Relaxed structures: Fm-3m HfN(100) on I4/mmm MoSi2(001)

1 cell of HfN(100) on 1 of MoSi2(001), with [01-1] along [100]; the film is strained by +0.2% and +0.2% in the plane and +0.2% along its normal. The learned potential PET-MAD placed the film on the substrate, for up to three pairs of terminations. DFT then relaxed up to 6 Å on each side of the interface, with the rest of the substrate held and the rest of the film rigid, and the same atoms of each slab alone.

The strained slab of Fm-3m HfN(100) alone (6 Hf and 6 N atoms), relaxed in r2SCAN+rVV10:
12
Lattice="3.1979 0 0 0 3.1979 0 0 0 25.6" pbc="T T F"
N 1.593 1.6 7.126
Hf 3.192 0.001 7.307
N 3.192 0.001 9.391
Hf 1.593 1.601 9.497
Hf 3.192 0.002 11.632
N 1.593 1.601 11.742
N 3.192 0.002 13.923
Hf 1.593 1.601 13.923
Hf 3.194 0.001 16.173
N 1.597 1.6 16.195
Hf 1.598 1.601 18.331
N 0 0.002 18.53
